Relaxed structures from a DFT study of CNH adsorbed on Si-terminated PtSi(011) (axes b < a < c)

They can include metastable forms and reference structures, such as a clean host or a free molecule. Learned potentials proposed many of the starting structures, and made any amorphous part.

A slab (CHNPt48Si48), relaxed in rev-vdW-DF2 with the first 48 atoms held:
99
Lattice="13.2958 0 0 -5.9615 11.8844 0 0 0 25" pbc="T T F"
Si 6.135 1.099 6
Si 12.101 1.52 6
Si 1.321 4.07 6
Si 7.286 4.491 6
Si -3.494 7.041 6
Si 2.472 7.462 6
Si 4.988 10.012 6
Si -2.342 10.433 6
Pt 3.877 0.831 6.859
Pt 8.06 2.352 6.859
Pt -0.938 3.802 6.859
Pt 3.245 5.323 6.859
Pt 7.544 6.773 6.859
Pt -1.569 8.294 6.859
Pt 2.729 9.744 6.859
Pt 6.912 11.265 6.859
Pt 10.164 0.376 7.21
Pt 1.167 1.826 7.21
Pt 5.35 3.347 7.21
Pt 9.648 4.797 7.21
Pt 0.535 6.318 7.21
Pt 4.834 7.768 7.21
Pt -4.279 9.289 7.21
Pt 0.019 10.739 7.21
Si 7.906 0.108 8.069
Si 10.422 2.658 8.069
Si 3.091 3.079 8.069
Si 5.607 5.629 8.069
Si -1.723 6.051 8.069
Si 0.793 8.601 8.069
Si 6.758 9.022 8.069
Si -4.021 11.572 8.069
Si 4.608 0.151 9.099
Si 7.124 2.701 9.099
Si -0.206 3.122 9.099
Si 2.31 5.672 9.099
Si 8.275 6.093 9.099
Si -2.505 8.643 9.099
Si 3.461 9.065 9.099
Si 5.977 11.615 9.099
Pt 0.567 0.984 9.958
Pt 4.866 2.433 9.958
Pt 9.049 3.955 9.958
Pt 0.051 5.405 9.958
Pt 4.234 6.926 9.958
Pt 8.533 8.376 9.958
Pt -0.58 9.897 9.958
Pt 3.719 11.347 9.958
Pt 6.952 0.472 10.26
Pt 11.171 1.963 10.253
Pt 2.141 3.438 10.259
Pt 6.366 4.941 10.263
Pt -2.686 6.415 10.27
Pt 1.546 7.912 10.276
Pt 5.809 9.387 10.268
Pt -3.265 10.881 10.264
Si 2.849 1.298 11.123
Si 8.939 1.64 11.12
Si -1.972 4.262 11.093
Si 4.136 4.607 11.122
Si 6.513 7.242 11.121
Si -0.702 7.607 11.102
Si 1.7 10.218 11.126
Si 7.802 10.551 11.118
Si -0.411 1.216 12.285
Si 5.545 1.651 12.295
Si 8.063 4.19 12.297
Si 0.756 4.597 12.276
Si 3.252 7.163 12.285
Si 9.208 7.587 12.275
Si -1.568 10.16 12.29
Si 4.396 10.557 12.289
Pt 10.558 0.978 13.027
Pt 5.738 3.96 13.048
Pt 0.917 6.921 13.027
Pt 5.227 8.37 13.046
Pt -3.896 9.893 13.046
Pt 0.417 11.351 13.047
Pt 1.558 2.425 13.058
Pt 10.027 5.4 13.086
Pt 3.585 0.432 13.204
Pt 7.852 1.899 13.209
Pt -1.231 3.394 13.182
Pt 3.041 4.872 13.21
Pt 7.263 6.374 13.2
Pt -1.788 7.886 13.211
Pt 2.447 9.335 13.196
Pt 6.7 10.81 13.2
Si -1.002 5.718 13.996
Si 0.168 9.095 14.15
Si 1.306 0.166 14.169
Si 3.838 2.719 14.178
Si 9.791 3.133 14.155
Si 4.981 6.119 14.168
Si 7.498 8.662 14.17
Si 2.69 11.633 14.184
C -0.598 5.468 15.757
N -0.397 5.359 16.925
H 0.222 4.852 17.553

A slab (CHNPt48Si48), relaxed in rev-vdW-DF2 with the first 48 atoms held:
99
Lattice="13.2958 0 0 -5.9615 11.8844 0 0 0 25" pbc="T T F"
Si 6.135 1.099 6
Si 12.101 1.52 6
Si 1.321 4.07 6
Si 7.286 4.491 6
Si -3.494 7.041 6
Si 2.472 7.462 6
Si 4.988 10.012 6
Si -2.342 10.433 6
Pt 3.877 0.831 6.859
Pt 8.06 2.352 6.859
Pt -0.938 3.802 6.859
Pt 3.245 5.323 6.859
Pt 7.544 6.773 6.859
Pt -1.569 8.294 6.859
Pt 2.729 9.744 6.859
Pt 6.912 11.265 6.859
Pt 10.164 0.376 7.21
Pt 1.167 1.826 7.21
Pt 5.35 3.347 7.21
Pt 9.648 4.797 7.21
Pt 0.535 6.318 7.21
Pt 4.834 7.768 7.21
Pt -4.279 9.289 7.21
Pt 0.019 10.739 7.21
Si 7.906 0.108 8.069
Si 10.422 2.658 8.069
Si 3.091 3.079 8.069
Si 5.607 5.629 8.069
Si -1.723 6.051 8.069
Si 0.793 8.601 8.069
Si 6.758 9.022 8.069
Si -4.021 11.572 8.069
Si 4.608 0.151 9.099
Si 7.124 2.701 9.099
Si -0.206 3.122 9.099
Si 2.31 5.672 9.099
Si 8.275 6.093 9.099
Si -2.505 8.643 9.099
Si 3.461 9.065 9.099
Si 5.977 11.615 9.099
Pt 0.567 0.984 9.958
Pt 4.866 2.433 9.958
Pt 9.049 3.955 9.958
Pt 0.051 5.405 9.958
Pt 4.234 6.926 9.958
Pt 8.533 8.376 9.958
Pt -0.58 9.897 9.958
Pt 3.719 11.347 9.958
Pt 6.956 0.474 10.268
Pt 11.178 1.968 10.264
Pt 2.137 3.443 10.26
Pt 6.357 4.934 10.253
Pt -2.673 6.409 10.259
Pt 1.552 7.912 10.263
Pt 5.796 9.386 10.27
Pt -3.269 10.883 10.276
Si 2.847 1.305 11.125
Si 8.949 1.638 11.118
Si -1.966 4.269 11.123
Si 4.125 4.611 11.121
Si 6.509 7.233 11.093
Si -0.679 7.578 11.122
Si 1.698 10.213 11.121
Si 7.779 10.578 11.102
Si -0.421 1.247 12.29
Si 5.543 1.644 12.289
Si 8.07 4.187 12.284
Si 0.731 4.622 12.295
Si 3.248 7.162 12.297
Si 9.238 7.568 12.276
Si -1.562 10.134 12.284
Si 4.393 10.558 12.275
Pt 10.547 0.98 13.046
Pt 1.565 2.438 13.047
Pt 5.743 3.949 13.027
Pt 0.923 6.931 13.048
Pt -3.898 9.892 13.028
Pt 0.412 11.341 13.046
Pt 10.04 5.396 13.058
Pt 5.212 8.371 13.085
Pt 3.594 0.421 13.196
Pt 7.848 1.897 13.2
Pt -1.229 3.403 13.204
Pt 3.037 4.87 13.209
Pt 7.251 6.365 13.182
Pt -1.774 7.843 13.21
Pt 2.448 9.345 13.2
Pt 6.693 10.858 13.211
Si 7.479 8.689 13.995
Si 1.315 0.182 14.15
Si 3.837 2.72 14.184
Si 9.787 3.137 14.169
Si -0.977 5.69 14.178
Si 4.976 6.104 14.155
Si 0.166 9.09 14.168
Si 2.684 11.633 14.17
C 7.876 8.43 15.757
N 8.071 8.314 16.925
H 8.68 7.796 17.555

A slab (CHNPt48Si48), relaxed in rev-vdW-DF2 with the first 48 atoms held:
99
Lattice="13.2958 0 0 -5.9615 11.8844 0 0 0 25" pbc="T T F"
Si 6.135 1.099 6
Si 12.101 1.52 6
Si 1.321 4.07 6
Si 7.286 4.491 6
Si -3.494 7.041 6
Si 2.472 7.462 6
Si 4.988 10.012 6
Si -2.342 10.433 6
Pt 3.877 0.831 6.859
Pt 8.06 2.352 6.859
Pt -0.938 3.802 6.859
Pt 3.245 5.323 6.859
Pt 7.544 6.773 6.859
Pt -1.569 8.294 6.859
Pt 2.729 9.744 6.859
Pt 6.912 11.265 6.859
Pt 10.164 0.376 7.21
Pt 1.167 1.826 7.21
Pt 5.35 3.347 7.21
Pt 9.648 4.797 7.21
Pt 0.535 6.318 7.21
Pt 4.834 7.768 7.21
Pt -4.279 9.289 7.21
Pt 0.019 10.739 7.21
Si 7.906 0.108 8.069
Si 10.422 2.658 8.069
Si 3.091 3.079 8.069
Si 5.607 5.629 8.069
Si -1.723 6.051 8.069
Si 0.793 8.601 8.069
Si 6.758 9.022 8.069
Si -4.021 11.572 8.069
Si 4.608 0.151 9.099
Si 7.124 2.701 9.099
Si -0.206 3.122 9.099
Si 2.31 5.672 9.099
Si 8.275 6.093 9.099
Si -2.505 8.643 9.099
Si 3.461 9.065 9.099
Si 5.977 11.615 9.099
Pt 0.567 0.984 9.958
Pt 4.866 2.433 9.958
Pt 9.049 3.955 9.958
Pt 0.051 5.405 9.958
Pt 4.234 6.926 9.958
Pt 8.533 8.376 9.958
Pt -0.58 9.897 9.958
Pt 3.719 11.347 9.958
Pt 6.948 0.467 10.254
Pt 11.177 1.961 10.266
Pt 2.135 3.446 10.263
Pt 6.353 4.941 10.258
Pt -2.677 6.415 10.277
Pt 1.545 7.91 10.26
Pt 5.803 9.391 10.263
Pt -3.268 10.887 10.267
Si 2.841 1.305 11.118
Si 8.934 1.634 11.096
Si -1.94 4.268 11.101
Si 4.123 4.614 11.123
Si 6.504 7.248 11.121
Si -0.683 7.587 11.126
Si 1.699 10.211 11.121
Si 7.795 10.553 11.121
Si -0.438 1.23 12.273
Si 5.515 1.663 12.286
Si 8.004 4.227 12.271
Si 0.729 4.639 12.291
Si 3.229 7.183 12.295
Si 9.186 7.604 12.285
Si -1.587 10.149 12.289
Si 4.371 10.57 12.297
Pt 1.537 2.439 13.043
Pt 10.014 5.407 13.029
Pt 0.903 6.947 13.049
Pt 5.206 8.389 13.049
Pt -3.915 9.91 13.047
Pt 0.384 11.363 13.029
Pt 10.535 0.986 13.077
Pt 5.707 3.966 13.057
Pt 3.567 0.437 13.2
Pt 7.83 1.913 13.191
Pt -1.206 3.417 13.204
Pt 3.018 4.885 13.205
Pt 7.23 6.39 13.208
Pt -1.807 7.86 13.196
Pt 2.417 9.355 13.209
Pt 6.683 10.833 13.199
Si 9.792 3.161 13.998
Si -1.006 5.708 14.146
Si 1.288 0.186 14.17
Si 3.803 2.727 14.168
Si 4.949 6.135 14.178
Si 7.478 8.681 14.168
Si 0.138 9.107 14.186
Si 2.655 11.643 14.154
C 9.718 3.282 15.816
N 9.568 3.404 16.992
H 10.097 3.212 17.84

A slab (CHNPt48Si48), relaxed in rev-vdW-DF2 with the first 48 atoms held:
99
Lattice="13.2958 0 0 -5.9615 11.8844 0 0 0 25" pbc="T T F"
Si 6.135 1.099 6
Si 12.101 1.52 6
Si 1.321 4.07 6
Si 7.286 4.491 6
Si -3.494 7.041 6
Si 2.472 7.462 6
Si 4.988 10.012 6
Si -2.342 10.433 6
Pt 3.877 0.831 6.859
Pt 8.06 2.352 6.859
Pt -0.938 3.802 6.859
Pt 3.245 5.323 6.859
Pt 7.544 6.773 6.859
Pt -1.569 8.294 6.859
Pt 2.729 9.744 6.859
Pt 6.912 11.265 6.859
Pt 10.164 0.376 7.21
Pt 1.167 1.826 7.21
Pt 5.35 3.347 7.21
Pt 9.648 4.797 7.21
Pt 0.535 6.318 7.21
Pt 4.834 7.768 7.21
Pt -4.279 9.289 7.21
Pt 0.019 10.739 7.21
Si 7.906 0.108 8.069
Si 10.422 2.658 8.069
Si 3.091 3.079 8.069
Si 5.607 5.629 8.069
Si -1.723 6.051 8.069
Si 0.793 8.601 8.069
Si 6.758 9.022 8.069
Si -4.021 11.572 8.069
Si 4.608 0.151 9.099
Si 7.124 2.701 9.099
Si -0.206 3.122 9.099
Si 2.31 5.672 9.099
Si 8.275 6.093 9.099
Si -2.505 8.643 9.099
Si 3.461 9.065 9.099
Si 5.977 11.615 9.099
Pt 0.567 0.984 9.958
Pt 4.866 2.433 9.958
Pt 9.049 3.955 9.958
Pt 0.051 5.405 9.958
Pt 4.234 6.926 9.958
Pt 8.533 8.376 9.958
Pt -0.58 9.897 9.958
Pt 3.719 11.347 9.958
Pt 6.95 0.476 10.263
Pt 11.175 1.971 10.267
Pt 2.143 3.449 10.274
Pt 6.366 4.937 10.27
Pt -2.68 6.417 10.266
Pt 1.543 7.914 10.255
Pt 5.804 9.384 10.279
Pt -3.27 10.882 10.256
Si 2.846 1.297 11.121
Si 8.943 1.639 11.116
Si -1.977 4.275 11.12
Si 4.13 4.614 11.134
Si 6.529 7.24 11.115
Si -0.691 7.588 11.118
Si 1.696 10.216 11.12
Si 7.798 10.553 11.128
Si -0.45 1.213 12.288
Si 5.529 1.661 12.291
Si 8.043 4.207 12.269
Si 0.687 4.614 12.284
Si 3.216 7.161 12.265
Si 9.22 7.612 12.281
Si -1.577 10.152 12.293
Si 4.386 10.55 12.286
Pt 10.521 0.982 13.04
Pt 1.518 2.416 13.036
Pt 0.886 6.937 13.015
Pt -3.9 9.92 13.043
Pt 0.407 11.353 13.044
Pt 5.716 3.981 13.073
Pt 10.019 5.405 13.056
Pt 5.2 8.335 13.071
Pt 3.579 0.441 13.204
Pt 7.829 1.923 13.191
Pt -1.255 3.395 13.196
Pt 2.952 4.862 13.234
Pt 7.308 6.409 13.219
Pt -1.796 7.853 13.204
Pt 2.436 9.342 13.201
Pt 6.672 10.796 13.2
Si 5.054 6.119 14.095
Si 1.285 0.176 14.173
Si 3.824 2.721 14.157
Si 9.768 3.151 14.169
Si -1.007 5.692 14.172
Si 7.518 8.69 14.186
Si 0.15 9.095 14.155
Si 2.667 11.643 14.157
C 3.62 5.811 15.224
N 3.066 5.891 16.314
H 2.106 5.555 16.457

A slab (CHNPt48Si48), relaxed in rev-vdW-DF2 with the first 48 atoms held:
99
Lattice="13.2958 0 0 -5.9615 11.8844 0 0 0 25" pbc="T T F"
Si 6.135 1.099 6
Si 12.101 1.52 6
Si 1.321 4.07 6
Si 7.286 4.491 6
Si -3.494 7.041 6
Si 2.472 7.462 6
Si 4.988 10.012 6
Si -2.342 10.433 6
Pt 3.877 0.831 6.859
Pt 8.06 2.352 6.859
Pt -0.938 3.802 6.859
Pt 3.245 5.323 6.859
Pt 7.544 6.773 6.859
Pt -1.569 8.294 6.859
Pt 2.729 9.744 6.859
Pt 6.912 11.265 6.859
Pt 10.164 0.376 7.21
Pt 1.167 1.826 7.21
Pt 5.35 3.347 7.21
Pt 9.648 4.797 7.21
Pt 0.535 6.318 7.21
Pt 4.834 7.768 7.21
Pt -4.279 9.289 7.21
Pt 0.019 10.739 7.21
Si 7.906 0.108 8.069
Si 10.422 2.658 8.069
Si 3.091 3.079 8.069
Si 5.607 5.629 8.069
Si -1.723 6.051 8.069
Si 0.793 8.601 8.069
Si 6.758 9.022 8.069
Si -4.021 11.572 8.069
Si 4.608 0.151 9.099
Si 7.124 2.701 9.099
Si -0.206 3.122 9.099
Si 2.31 5.672 9.099
Si 8.275 6.093 9.099
Si -2.505 8.643 9.099
Si 3.461 9.065 9.099
Si 5.977 11.615 9.099
Pt 0.567 0.984 9.958
Pt 4.866 2.433 9.958
Pt 9.049 3.955 9.958
Pt 0.051 5.405 9.958
Pt 4.234 6.926 9.958
Pt 8.533 8.376 9.958
Pt -0.58 9.897 9.958
Pt 3.719 11.347 9.958
Pt 6.956 0.473 10.268
Pt 11.177 1.972 10.261
Pt 2.139 3.439 10.257
Pt 6.363 4.942 10.259
Pt -2.678 6.411 10.255
Pt 1.554 7.914 10.267
Pt 5.797 9.382 10.274
Pt -3.274 10.871 10.326
Si 2.848 1.302 11.139
Si 8.945 1.645 11.117
Si -1.971 4.275 11.12
Si 4.129 4.614 11.118
Si 6.511 7.237 11.113
Si -0.678 7.579 11.099
Si 1.699 10.215 11.124
Si 7.773 10.579 11.107
Si -0.432 1.24 12.285
Si 5.543 1.666 12.299
Si 8.06 4.213 12.288
Si 0.723 4.622 12.29
Si 3.24 7.158 12.289
Si 9.219 7.603 12.264
Si -1.551 10.157 12.279
Si 4.391 10.563 12.267
Pt 10.54 0.986 13.037
Pt 1.553 2.439 13.039
Pt 5.749 3.985 13.032
Pt 0.929 6.926 13.048
Pt 0.416 11.357 13.049
Pt 10.022 5.417 13.053
Pt 5.182 8.362 13.077
Pt -3.815 9.899 13.132
Pt 3.605 0.456 13.224
Pt 7.846 1.914 13.199
Pt -1.244 3.408 13.199
Pt 3.029 4.868 13.2
Pt 7.258 6.417 13.226
Pt -1.753 7.834 13.173
Pt 2.449 9.352 13.204
Pt 6.696 10.827 13.198
Si 7.407 8.693 14.129
Si 1.289 0.2 14.154
Si 3.835 2.744 14.195
Si 9.779 3.152 14.168
Si -0.987 5.689 14.16
Si 4.956 6.093 14.178
Si 0.168 9.092 14.156
Si 2.687 11.645 14.161
C -4.349 9.085 15.123
N -3.637 9.11 16.13
H -4.007 8.714 17.003
